Relaxed point defects in Bi2O3 (P21/c)

Each is one defect in a periodic cell, named by the atoms that it adds and removes. Nearby atoms may have rearranged, and its site needn't be the most stable one. Unless it was free, the lattice is the bulk crystal's, which may come from another functional.

Pb in place of one Bi atom (Bi23O36Pb, charge +1), loosely relaxed in r2SCAN:
60
Lattice="5.8686 -8.2238 0.0057 2.9336 8.2238 -6.9177 2.935 8.2238 6.9234" pbc="T T T"
Bi 4.934 7.904 -5.351
Bi 5.303 3.795 -5.008
O 6.262 5.801 -4.933
Bi 7.833 1.524 -4.399
O 3.376 4.521 -4.339
O 8.688 -0.227 -3.506
O 5.888 0.224 -3.382
O 5.912 8.479 -3.389
O 5.423 3.765 -2.61
O 5.527 11.862 -2.572
Bi 6.796 -1.492 -2.496
Bi 6.801 6.728 -2.531
O 8.348 2.504 -2.126
O 2.503 2.467 -1.939
Bi 3.51 4.472 -1.928
Pb 9.453 4.329 -1.841
Bi 3.843 8.567 -1.559
Bi 3.791 0.348 -1.476
O 10.297 6.305 -1.47
O 4.82 6.589 -1.478
O 4.858 -1.652 -1.309
Bi 6.423 2.698 -0.964
Bi 6.393 -5.585 -0.903
O 1.872 -0.404 -0.851
O 7.785 -0.366 -0.869
O 7.656 7.95 -0.882
Bi 6.487 10.746 -0.918
O 7.545 4.418 -0.301
O 7.303 12.54 -0.083
O 7.198 -3.825 0.024
O 4.585 3.933 0.043
O 4.454 -4.309 0.062
O 4.537 11.996 0.104
Bi 5.301 -2.533 0.925
O 3.91 0.444 0.868
O 3.935 8.619 0.899
O 9.796 8.613 0.862
Bi 5.354 13.819 0.894
Bi 5.277 5.732 0.954
O 6.868 1.679 1.438
Bi 7.851 -0.302 1.531
O 0.992 1.706 1.481
Bi 7.911 7.857 1.547
O 6.87 9.829 1.524
Bi 8.274 3.812 1.929
Bi 2.31 3.791 2.014
O 9.309 5.757 2.004
O 3.421 5.79 2.081
Bi 4.927 1.561 2.511
O 6.353 4.57 2.498
Bi 4.926 9.717 2.536
O 6.323 -3.62 2.798
O 5.737 -0.215 3.366
O 5.667 7.878 3.432
O 8.78 0.235 3.563
O 8.39 3.781 4.328
Bi 3.869 6.741 4.343
O 5.537 2.418 4.913
Bi 6.453 4.46 5.011
Bi 6.691 0.286 5.365

Pb in place of one Bi atom (Bi47O72Pb, charge -1), loosely relaxed in r2SCAN:
120
Lattice="0.0014 0 13.8411 8.8022 -8.2238 -6.912 8.8022 8.2238 -6.912" pbc="T T T"
O 14.741 0.24 -10.292
Bi 15.591 -1.531 -9.438
Bi 12.301 -3.779 -8.826
Bi 12.302 4.448 -8.819
Bi 12.619 0.329 -8.453
O 13.643 -1.658 -8.347
O 16.589 -0.464 -7.757
O 10.712 -0.423 -7.779
O 10.195 -3.847 -7.018
O 10.181 4.361 -6.976
O 13.228 3.861 -6.829
Bi 8.272 -2.618 -6.005
Bi 14.133 -2.603 -5.979
O 12.744 0.403 -6.043
Bi 8.264 5.618 -5.983
O 9.823 -6.584 -5.45
O 9.819 1.644 -5.469
O 15.689 1.622 -5.464
Bi 10.838 -0.352 -5.362
Bi 16.704 -0.364 -5.346
Bi 11.159 -4.448 -4.96
Bi 11.165 3.766 -4.994
O 6.318 -2.471 -4.905
O 12.173 -2.456 -4.916
O 6.311 5.75 -4.908
Bi 7.867 -6.712 -4.363
O 9.218 -3.756 -4.401
Bi 7.869 1.508 -4.378
Bi 13.738 1.498 -4.374
O 9.249 4.509 -4.32
O 8.726 -0.257 -3.509
O 14.6 -0.254 -3.509
O 8.711 7.951 -3.518
O 11.819 0.247 -3.384
O 5.951 0.258 -3.386
O 5.407 -4.531 -2.578
O 11.376 -4.437 -2.615
O 5.421 3.707 -2.579
O 11.283 3.7 -2.575
Bi 6.808 -1.515 -2.518
Bi 12.661 -1.52 -2.494
O 8.284 -5.89 -2.009
O 8.345 2.473 -2.008
O 14.222 2.453 -1.997
Pb 9.291 -3.706 -1.918
Bi 9.374 4.454 -1.907
Bi 3.825 0.334 -1.535
Bi 15.576 0.338 -1.52
Bi 9.703 0.359 -1.515
O 4.842 -1.658 -1.436
O 10.783 -1.571 -1.353
Bi 6.39 -5.671 -0.932
O 1.917 -0.415 -0.862
O 7.791 -0.407 -0.854
O 13.673 -0.416 -0.853
Bi 6.395 2.6 -0.925
Bi 12.274 2.595 -0.915
O 13.143 -3.846 -0.06
O 7.259 4.359 -0.059
O 7.187 -3.901 -0.026
O 4.493 3.851 0.072
O 10.351 3.852 0.079
O 10.401 -4.426 0.162
Bi 5.328 -2.625 0.939
Bi 11.193 -2.628 0.945
O 3.94 0.408 0.877
O 9.794 0.437 0.882
O 15.68 0.396 0.887
Bi 11.205 5.618 0.94
Bi 2.033 -0.345 1.55
O 12.754 1.64 1.454
O 6.876 1.654 1.462
Bi 13.776 -0.354 1.55
Bi 7.896 -0.337 1.553
Bi 8.225 -4.473 1.915
Bi 8.226 3.761 1.927
O 3.369 -2.47 2.03
O 9.213 -2.466 2.013
O 9.251 5.748 2.023
Bi 4.925 1.514 2.543
Bi 10.807 1.514 2.543
O 6.305 -3.738 2.603
O 12.206 -3.713 2.621
O 6.316 4.51 2.595
O 12.19 4.505 2.597
O 11.648 -0.257 3.399
O 5.78 -0.249 3.4
O 8.88 -7.985 3.545
O 3.007 0.251 3.536
O 8.881 0.255 3.536
O 8.345 -4.527 4.333
O 8.353 3.707 4.339
Bi 3.856 -1.517 4.401
Bi 9.726 -1.52 4.389
Bi 9.738 6.702 4.406
O 11.298 -5.773 4.916
O 5.44 2.451 4.913
O 11.286 2.456 4.927
Bi 6.436 -3.774 4.999
Bi 6.431 4.436 5.01
O 7.774 -1.658 5.447
Bi 0.865 0.344 5.389
Bi 6.753 0.342 5.386
O 1.915 -1.663 5.483
O 7.789 6.572 5.491
Bi 3.411 2.663 5.946
Bi 9.343 -5.611 6.002
Bi 9.329 2.597 6.004
O 4.858 -0.429 6.065
O 4.319 -3.865 6.861
O 7.409 -4.375 6.979
O 7.417 3.85 6.995
O 1.002 0.399 7.795
O 6.879 0.411 7.798
O 3.956 1.643 8.391
Bi 4.971 -0.339 8.472
Bi 5.306 -4.454 8.848
Bi 5.292 3.753 8.835
Bi 2.003 1.515 9.444
O 2.851 -0.257 10.318

Pb in place of one Bi atom (Bi47O72Pb, atomic moments summing to 0.9 μB), relaxed in r2SCAN:
120
Lattice="0.0014 0 13.8411 8.8022 -8.2238 -6.912 8.8022 8.2238 -6.912" pbc="T T T"
O 14.749 0.249 -10.305
Bi 15.605 -1.515 -9.442
Bi 12.311 -3.774 -8.828
Bi 12.304 4.457 -8.835
Bi 12.632 0.342 -8.459
O 13.652 -1.65 -8.357
O 10.724 -0.409 -7.787
O 16.598 -0.413 -7.779
O 10.182 -3.854 -6.979
O 10.19 4.365 -6.984
O 13.281 3.872 -6.847
Bi 8.264 -2.592 -5.999
Bi 14.15 -2.598 -5.987
O 12.738 0.413 -6.047
Bi 8.271 5.626 -5.987
O 9.827 -6.57 -5.467
O 9.819 1.649 -5.474
O 15.688 1.645 -5.461
Bi 10.833 -0.342 -5.378
Bi 16.717 -0.343 -5.369
Bi 11.183 -4.442 -4.981
Bi 11.167 3.77 -4.999
O 6.317 -2.469 -4.899
O 12.193 -2.451 -4.906
O 6.315 5.76 -4.908
Bi 7.868 -6.712 -4.393
Bi 7.865 1.515 -4.395
Bi 13.738 1.504 -4.388
O 9.262 -3.693 -4.324
O 9.255 4.51 -4.329
O 14.572 -0.277 -3.526
O 8.719 -0.246 -3.529
O 8.722 7.971 -3.529
O 5.956 0.238 -3.389
O 11.802 0.241 -3.384
O 5.407 -4.519 -2.595
O 11.395 -4.481 -2.61
O 5.421 3.71 -2.584
O 11.29 3.715 -2.585
Bi 6.824 -1.525 -2.523
Bi 12.653 -1.528 -2.54
O 8.321 -5.776 -2.036
O 8.368 2.457 -2.007
O 14.228 2.457 -2.006
Pb 9.409 -3.775 -1.927
Bi 9.378 4.454 -1.916
Bi 3.836 0.335 -1.55
O 4.861 -1.657 -1.452
O 10.64 -1.691 -1.468
Bi 9.681 0.348 -1.542
Bi 15.552 0.328 -1.533
Bi 6.403 -5.609 -0.938
O 1.931 -0.416 -0.871
O 7.771 -0.38 -0.867
O 13.64 -0.428 -0.865
Bi 6.406 2.597 -0.927
Bi 12.273 2.6 -0.926
O 13.142 -3.859 -0.059
O 7.268 -3.847 -0.083
O 7.261 4.361 -0.067
O 10.374 -4.392 0.103
O 4.488 3.86 0.073
O 10.355 3.861 0.069
Bi 5.328 -2.59 0.93
Bi 11.205 -2.615 0.934
O 3.951 0.411 0.865
O 9.812 0.412 0.867
O 15.677 0.403 0.87
Bi 11.207 5.624 0.935
O 12.759 1.647 1.449
Bi 2.041 -0.338 1.538
Bi 7.908 -0.343 1.547
Bi 13.775 -0.347 1.549
O 6.895 1.65 1.451
Bi 8.234 -4.452 1.914
Bi 8.237 3.771 1.921
O 3.376 -2.462 2.008
O 9.252 -2.468 2.015
O 9.251 5.761 2.011
Bi 4.943 1.513 2.531
Bi 10.807 1.512 2.529
O 6.32 -3.712 2.578
O 12.194 -3.705 2.599
O 6.324 4.511 2.586
O 12.188 4.51 2.592
O 5.794 -0.253 3.391
O 11.66 -0.25 3.395
O 8.88 -7.973 3.534
O 8.886 0.25 3.531
O 3.02 0.251 3.528
O 8.358 -4.518 4.328
O 8.36 3.719 4.333
Bi 3.873 -1.514 4.392
Bi 9.741 -1.515 4.393
Bi 9.736 6.712 4.397
O 11.299 -5.762 4.922
O 5.461 2.451 4.912
O 11.296 2.464 4.913
Bi 6.446 -3.779 4.994
Bi 6.444 4.452 5.002
Bi 0.897 0.341 5.37
Bi 6.77 0.339 5.381
O 7.788 -1.659 5.474
O 1.917 -1.646 5.471
O 7.785 6.571 5.481
Bi 9.341 -5.623 6
Bi 3.482 2.612 5.965
Bi 9.339 2.604 5.991
O 4.866 -0.419 6.054
O 4.325 -3.86 6.849
O 7.416 -4.361 6.986
O 7.423 3.861 6.988
O 1.015 0.414 7.781
O 6.883 0.404 7.791
O 3.967 1.646 8.382
Bi 4.974 -0.345 8.469
Bi 5.299 -4.455 8.837
Bi 5.301 3.769 8.835
Bi 2.01 1.515 9.441
O 2.854 -0.255 10.308

Cu in place of one Bi atom (Bi23CuO36, charge -2), loosely relaxed in r2SCAN:
60
Lattice="5.8686 -8.2238 0.0057 2.9336 8.2238 -6.9177 2.935 8.2238 6.9234" pbc="T T T"
Bi 5.028 7.882 -5.417
Cu 8.276 0.956 -5.234
Bi 5.415 3.647 -4.969
O 6.301 5.702 -4.931
O 3.456 4.409 -4.32
O 8.615 -0.357 -3.549
O 5.942 8.473 -3.392
O 5.695 0.156 -3.293
Bi 6.859 -1.463 -2.607
O 5.457 3.738 -2.565
Bi 6.763 6.701 -2.506
O 5.446 11.966 -2.531
O 2.497 2.47 -1.98
O 8.414 2.517 -1.856
Bi 3.515 4.451 -1.932
Bi 9.39 4.488 -1.882
Bi 3.705 8.641 -1.766
Bi 3.886 0.282 -1.576
O 4.784 -1.726 -1.386
O 4.841 6.586 -1.431
O 10.74 6.61 -1.343
O 1.939 -0.449 -0.863
O 7.722 -0.308 -0.881
Bi 6.437 2.605 -0.928
O 7.724 7.804 -0.88
Bi 6.374 10.783 -0.888
Bi 6.41 -5.635 -0.832
O 7.225 4.409 -0.052
O 7.248 -3.831 -0.023
O 7.308 12.493 -0.005
O 4.495 -4.332 0.067
O 4.468 3.897 0.073
O 4.521 12.096 0.106
Bi 5.325 -2.546 0.926
O 4.074 0.295 0.899
Bi 5.319 5.688 0.887
O 3.932 8.723 0.861
O 9.581 8.844 0.853
Bi 5.434 13.811 0.983
O 1.223 1.696 1.385
Bi 7.922 -0.292 1.508
O 6.894 1.721 1.487
O 6.815 9.864 1.495
Bi 7.857 7.908 1.612
Bi 2.347 3.812 1.951
Bi 8.204 3.819 1.956
O 3.365 5.837 1.982
O 9.331 5.79 2.033
O 6.356 -3.605 2.649
Bi 4.934 1.501 2.55
O 6.317 4.606 2.603
Bi 4.877 9.779 2.569
O 5.791 -0.234 3.418
O 5.729 7.996 3.416
O 8.86 0.27 3.543
O 8.316 3.668 4.34
Bi 3.839 6.734 4.399
O 5.391 2.427 4.93
Bi 6.438 4.461 5.036
Bi 6.709 0.381 5.462

Cu in place of one Bi atom (Bi23CuO36), loosely relaxed in r2SCAN:
60
Lattice="5.8686 -8.2238 0.0057 2.9336 8.2238 -6.9177 2.935 8.2238 6.9234" pbc="T T T"
O 3.474 9.557 -5.497
Bi 4.915 7.864 -5.329
Bi 5.413 3.669 -4.966
O 6.332 5.71 -4.83
Cu 7.835 0.633 -4.658
O 3.438 4.391 -4.316
O 6.292 0.238 -3.639
O 2.982 7.852 -3.509
O 5.958 8.509 -3.397
O 5.449 3.715 -2.568
O 5.456 12.05 -2.564
Bi 6.835 -1.553 -2.514
Bi 6.766 6.728 -2.507
O 2.457 2.46 -1.919
O 8.46 2.512 -1.852
Bi 3.527 4.425 -1.91
Bi 9.383 4.502 -1.862
O 4.875 -1.554 -1.557
Bi 3.789 8.66 -1.589
Bi 3.763 0.425 -1.499
O 4.859 6.591 -1.423
O 10.751 6.656 -1.354
O 1.919 -0.419 -0.862
O 7.755 -0.331 -0.899
Bi 6.475 2.576 -0.946
O 7.814 7.862 -0.857
Bi 6.42 10.845 -0.937
Bi 6.309 -5.572 -0.836
O 7.205 -3.818 -0.002
O 7.229 4.394 -0.044
O 7.307 12.556 -0.017
O 4.468 -4.276 0.054
O 4.461 3.855 0.095
O 4.524 12.079 0.084
O 9.63 9.068 0.825
O 3.837 0.526 0.861
Bi 5.337 5.619 0.905
O 3.914 8.694 0.876
Bi 5.313 -2.545 0.976
Bi 5.432 13.768 0.991
O 6.858 1.673 1.427
O 6.804 9.887 1.416
Bi 7.881 -0.294 1.528
Bi 7.875 7.973 1.476
Bi 8.234 3.815 1.931
Bi 2.32 3.834 1.968
O 3.355 5.72 2.009
O 9.303 5.764 2.021
Bi 4.911 1.57 2.529
Bi 4.894 9.782 2.544
O 6.337 -3.543 2.644
O 6.317 4.534 2.601
O 5.8 -0.179 3.388
O 5.792 8.046 3.399
O 8.848 0.26 3.524
O 8.353 3.748 4.359
Bi 3.838 6.735 4.405
O 5.44 2.513 4.881
Bi 6.434 4.516 4.99
Bi 6.773 0.411 5.347

Cu in place of one Bi atom (Bi23CuO36, charge -4), loosely relaxed in r2SCAN:
60
Lattice="5.8686 -8.2238 0.0057 2.9336 8.2238 -6.9177 2.935 8.2238 6.9234" pbc="T T T"
Cu 8.307 0.941 -5.224
Bi 5.392 3.757 -5.025
O 6.307 5.828 -4.945
O 3.471 4.526 -4.32
O 8.624 -0.326 -3.539
O 5.981 8.547 -3.407
O 5.68 0.151 -3.326
Bi 6.878 -1.473 -2.643
O 5.44 3.731 -2.583
Bi 6.781 6.774 -2.519
O 5.376 12 -2.534
Bi 3.742 0.114 -1.863
O 2.437 2.611 -1.924
Bi 3.547 4.529 -1.901
Bi 9.296 4.491 -1.856
O 8.374 2.475 -1.832
Bi 3.742 8.646 -1.734
O 4.879 6.63 -1.465
O 4.906 -1.737 -1.334
O 10.497 6.608 -1.236
O 1.835 -0.515 -0.864
O 7.789 -0.375 -0.874
Bi 6.382 2.587 -0.93
O 7.689 7.943 -0.897
Bi 6.398 10.818 -0.893
Bi 6.384 -5.528 -0.818
O 7.214 4.383 -0.121
O 7.262 12.602 -0.055
O 7.256 -3.742 0.01
O 4.515 -4.25 0.075
O 4.474 3.903 0.08
O 4.462 12.185 0.102
O 4.104 0.385 0.849
O 4.021 8.699 0.843
O 9.622 8.827 0.842
Bi 5.363 -2.474 0.902
Bi 5.381 13.92 0.953
Bi 5.426 5.572 1.058
O 1.203 1.759 1.349
O 6.933 10.04 1.347
Bi 2.16 -0.287 1.445
Bi 8.041 -0.318 1.49
O 7.006 1.667 1.462
Bi 7.816 8.028 1.539
Bi 8.383 3.695 1.945
Bi 2.318 3.795 1.994
O 9.305 5.833 2.034
O 3.422 5.778 2.051
Bi 5.014 1.555 2.517
O 6.337 -3.593 2.647
O 6.213 4.23 2.576
Bi 4.932 9.823 2.703
O 5.839 -0.193 3.419
O 3.121 8.439 3.548
O 5.865 6.853 3.647
O 8.38 3.766 4.282
Bi 3.787 6.571 4.417
O 5.375 2.475 4.919
Bi 6.468 4.578 4.894
Bi 6.73 0.41 5.452

Cu in place of one Bi atom (Bi23CuO36, charge -3, atomic moments summing to 0.7 μB), loosely relaxed in r2SCAN:
60
Lattice="5.8686 -8.2238 0.0057 2.9336 8.2238 -6.9177 2.935 8.2238 6.9234" pbc="T T T"
Bi 5.028 7.882 -5.409
Cu 8.302 1.003 -5.294
Bi 5.419 3.641 -5.002
O 6.286 5.724 -4.939
O 3.46 4.397 -4.334
O 8.633 -0.398 -3.538
O 5.959 8.473 -3.387
O 5.695 0.147 -3.297
Bi 6.871 -1.475 -2.619
O 5.448 3.721 -2.586
Bi 6.768 6.685 -2.509
O 5.435 11.96 -2.539
O 2.485 2.479 -1.958
O 8.416 2.489 -1.858
Bi 3.519 4.448 -1.945
Bi 9.381 4.485 -1.867
Bi 3.711 8.637 -1.757
Bi 3.859 0.251 -1.592
O 4.774 -1.735 -1.365
O 4.858 6.576 -1.435
O 10.674 6.583 -1.296
O 7.732 -0.319 -0.881
Bi 6.431 2.604 -0.937
O 7.73 7.8 -0.888
Bi 6.386 10.763 -0.889
Bi 6.384 -5.595 -0.85
O 1.916 -0.459 -0.844
O 7.211 4.416 -0.121
O 7.244 -3.807 -0.028
O 7.315 12.493 -0.031
O 4.503 -4.331 0.104
O 4.466 3.888 0.066
O 4.515 12.098 0.111
O 3.943 8.737 0.835
O 9.616 8.807 0.848
Bi 5.32 -2.534 0.916
O 4.066 0.304 0.895
Bi 5.348 5.656 0.905
Bi 5.433 13.821 0.971
O 1.238 1.718 1.418
O 6.885 9.877 1.408
Bi 7.943 -0.272 1.51
O 6.891 1.723 1.468
Bi 7.863 7.914 1.595
Bi 2.342 3.822 1.962
Bi 8.253 3.778 1.98
O 3.381 5.85 1.974
O 9.37 5.798 2.058
O 6.358 -3.587 2.649
Bi 4.935 1.508 2.553
O 6.264 4.542 2.627
Bi 4.865 9.788 2.588
O 5.806 -0.233 3.407
O 5.714 7.865 3.44
O 8.888 0.34 3.516
O 8.333 3.704 4.324
Bi 3.869 6.72 4.362
O 5.373 2.416 4.906
Bi 6.394 4.489 4.996
Bi 6.728 0.349 5.453

Cu in place of one Bi atom (Bi23CuO36, charge -1, atomic moments summing to 1 μB), loosely relaxed in r2SCAN:
60
Lattice="5.8686 -8.2238 0.0057 2.9336 8.2238 -6.9177 2.935 8.2238 6.9234" pbc="T T T"
O 3.66 9.744 -5.464
Bi 4.884 7.938 -5.328
Bi 5.415 3.653 -4.969
O 6.315 5.695 -4.866
Cu 7.876 0.747 -4.683
O 3.436 4.37 -4.315
O 6.212 0.278 -3.598
O 2.977 7.799 -3.498
O 5.939 8.516 -3.392
O 5.445 3.723 -2.565
Bi 6.835 -1.493 -2.548
Bi 6.764 6.722 -2.533
O 5.451 12.04 -2.55
O 2.467 2.461 -1.899
O 8.451 2.517 -1.871
Bi 3.516 4.431 -1.907
Bi 9.383 4.506 -1.857
Bi 3.788 8.625 -1.64
O 4.847 -1.584 -1.511
Bi 3.779 0.401 -1.499
O 4.872 6.583 -1.4
O 10.751 6.643 -1.341
Bi 6.475 2.579 -0.953
O 1.9 -0.394 -0.869
O 7.749 -0.316 -0.892
O 7.777 7.839 -0.897
Bi 6.409 10.829 -0.926
Bi 6.325 -5.606 -0.808
O 7.212 -3.837 0.002
O 7.23 4.391 -0.045
O 7.306 12.536 -0.007
O 4.478 -4.291 0.058
O 4.462 3.867 0.09
O 4.526 12.082 0.089
O 9.6 9.042 0.757
O 3.869 0.495 0.86
Bi 5.334 5.635 0.904
O 3.927 8.68 0.88
Bi 5.303 -2.537 0.965
Bi 5.44 13.772 0.999
O 6.874 1.673 1.435
O 6.793 9.877 1.423
Bi 7.892 -0.309 1.518
Bi 7.902 7.981 1.498
Bi 8.233 3.81 1.944
Bi 2.311 3.82 1.968
O 3.356 5.735 2.006
O 9.316 5.762 2.018
Bi 4.919 1.554 2.513
O 6.339 -3.54 2.65
O 6.322 4.543 2.604
Bi 4.886 9.762 2.551
O 5.766 -0.214 3.352
O 5.789 8.028 3.407
O 8.858 0.247 3.516
O 8.339 3.728 4.35
Bi 3.833 6.73 4.414
O 5.425 2.497 4.889
Bi 6.442 4.507 4.994
Bi 6.742 0.412 5.369

Sn in place of one Bi atom (Bi23O36Sn, charge +1), loosely relaxed in r2SCAN:
60
Lattice="5.8686 -8.2238 0.0057 2.9336 8.2238 -6.9177 2.935 8.2238 6.9234" pbc="T T T"
Bi 4.928 7.907 -5.336
Bi 5.284 3.799 -5.029
O 6.228 5.818 -4.949
Bi 7.826 1.531 -4.381
O 3.355 4.515 -4.361
O 9.24 4.624 -3.969
O 8.69 -0.222 -3.498
O 5.888 0.216 -3.372
O 5.91 8.483 -3.393
O 5.431 3.744 -2.646
Bi 6.807 -1.486 -2.479
Bi 6.802 6.717 -2.538
O 5.452 11.853 -2.521
O 8.451 2.521 -2.13
O 2.5 2.463 -1.921
Bi 3.535 4.46 -1.948
Sn 9.479 4.281 -1.809
Bi 3.856 8.571 -1.565
O 4.815 6.572 -1.495
Bi 3.803 0.364 -1.449
O 10.17 6.204 -1.439
O 4.879 -1.642 -1.261
Bi 6.494 2.723 -1
Bi 6.393 -5.583 -0.888
O 1.884 -0.398 -0.85
O 7.789 -0.351 -0.87
O 7.631 7.956 -0.885
Bi 6.482 10.734 -0.921
O 7.662 4.446 -0.429
O 7.288 12.539 -0.109
O 4.65 3.931 0.009
O 4.438 -4.301 0.053
O 7.164 -3.821 0.075
O 4.509 11.995 0.052
Bi 5.329 13.824 0.838
Bi 5.28 -2.522 0.922
O 3.908 0.444 0.873
Bi 5.263 5.742 0.941
O 3.939 8.629 0.907
O 9.804 8.607 0.872
O 6.873 1.693 1.43
Bi 7.853 -0.291 1.529
O 0.981 1.729 1.505
Bi 7.918 7.848 1.548
O 6.867 9.832 1.528
Bi 8.285 3.823 1.916
O 9.31 5.767 1.99
Bi 2.249 3.799 2.091
O 3.431 5.794 2.091
Bi 4.925 1.576 2.507
O 6.367 4.583 2.466
Bi 4.932 9.723 2.54
O 5.735 -0.209 3.351
O 5.668 7.875 3.439
O 8.776 0.234 3.57
O 8.389 3.766 4.316
Bi 3.905 6.759 4.329
O 5.54 2.41 4.903
Bi 6.448 4.441 5.001
Bi 6.684 0.217 5.365

Sn in place of one Bi atom (Bi47O72Sn, charge -1), relaxed in r2SCAN:
120
Lattice="0.0014 0 13.8411 8.8022 -8.2238 -6.912 8.8022 8.2238 -6.912" pbc="T T T"
O 14.667 0.181 -10.283
Bi 15.623 -1.512 -9.444
Bi 12.312 -3.78 -8.81
Bi 12.315 4.458 -8.838
Bi 12.659 0.317 -8.459
O 13.655 -1.678 -8.323
O 10.737 -0.418 -7.776
O 16.578 -0.389 -7.775
O 10.188 -3.853 -6.967
O 10.194 4.359 -6.977
O 13.276 3.871 -6.835
Bi 8.277 -2.567 -5.981
Bi 14.156 -2.598 -5.979
O 12.763 0.409 -6.038
Bi 8.279 5.618 -5.98
O 9.803 -6.557 -5.486
O 9.829 1.643 -5.47
O 15.697 1.654 -5.465
Bi 10.856 -0.347 -5.37
Bi 16.727 -0.335 -5.379
Bi 11.156 -4.437 -4.979
Bi 11.182 3.773 -4.992
O 6.348 -2.457 -4.874
O 12.208 -2.458 -4.912
O 6.328 5.733 -4.896
Sn 7.822 -6.742 -4.473
Bi 7.885 1.514 -4.38
Bi 13.753 1.508 -4.374
O 9.322 -3.571 -4.295
O 9.263 4.509 -4.319
O 14.598 -0.26 -3.52
O 8.733 -0.248 -3.513
O 8.67 7.999 -3.528
O 5.96 0.257 -3.384
O 11.821 0.251 -3.38
O 5.439 -4.488 -2.582
O 11.298 -4.493 -2.561
O 5.417 3.694 -2.577
O 11.3 3.697 -2.578
Bi 6.808 -1.51 -2.515
Bi 12.677 -1.511 -2.519
O 8.368 2.461 -2.004
O 14.25 2.461 -1.991
Bi 9.388 -3.751 -1.881
Bi 9.399 4.456 -1.902
O 8.441 -5.744 -1.823
Bi 3.825 0.348 -1.531
Bi 9.712 0.349 -1.526
Bi 15.577 0.328 -1.513
O 4.851 -1.641 -1.441
O 10.74 -1.634 -1.408
Bi 6.435 -5.618 -0.929
O 1.917 -0.411 -0.867
O 7.803 -0.401 -0.854
O 13.661 -0.412 -0.871
Bi 6.417 2.593 -0.921
Bi 12.301 2.609 -0.908
O 7.272 4.357 -0.059
O 13.136 -3.861 -0.041
O 7.237 -3.834 -0.045
O 10.372 -4.342 0.1
O 10.365 3.843 0.083
O 4.5 3.853 0.081
Bi 5.328 -2.596 0.939
O 15.709 0.316 0.876
O 3.931 0.42 0.873
O 9.822 0.424 0.883
Bi 11.218 -2.587 0.962
Bi 11.239 5.596 0.95
Bi 1.998 -0.298 1.549
O 12.791 1.633 1.472
O 6.888 1.653 1.453
Bi 13.79 -0.373 1.562
Bi 7.914 -0.334 1.556
Bi 8.232 -4.442 1.93
Bi 8.249 3.769 1.926
O 3.375 -2.465 2.032
O 9.254 -2.45 2.025
O 9.26 5.759 2.013
Bi 4.931 1.517 2.53
Bi 10.831 1.518 2.542
O 6.317 -3.706 2.595
O 12.2 -3.711 2.616
O 6.338 4.508 2.601
O 12.189 4.488 2.613
O 11.649 -0.264 3.407
O 5.791 -0.239 3.395
O 8.894 -7.972 3.536
O 3.009 0.27 3.528
O 8.887 0.262 3.541
O 8.349 -4.495 4.339
O 8.36 3.703 4.341
Bi 3.849 -1.509 4.396
Bi 9.739 -1.506 4.403
Bi 9.744 6.709 4.391
O 11.286 -5.766 4.949
O 5.415 2.466 4.919
O 11.309 2.462 4.921
Bi 6.435 -3.754 5.012
Bi 6.449 4.449 5.011
Bi 0.863 0.371 5.314
Bi 6.758 0.353 5.38
O 1.909 -1.66 5.461
O 7.779 -1.632 5.471
O 7.793 6.56 5.472
Bi 9.323 -5.614 6.025
Bi 3.462 2.606 6.004
Bi 9.351 2.594 5.999
O 4.859 -0.41 6.061
O 4.335 -3.85 6.847
O 7.418 -4.326 6.985
O 7.425 3.853 6.996
O 1.02 0.43 7.784
O 6.889 0.412 7.799
O 3.956 1.643 8.375
Bi 4.982 -0.342 8.472
Bi 5.37 -4.486 8.879
Bi 5.302 3.755 8.854
Bi 1.998 1.509 9.452
O 2.862 -0.251 10.314
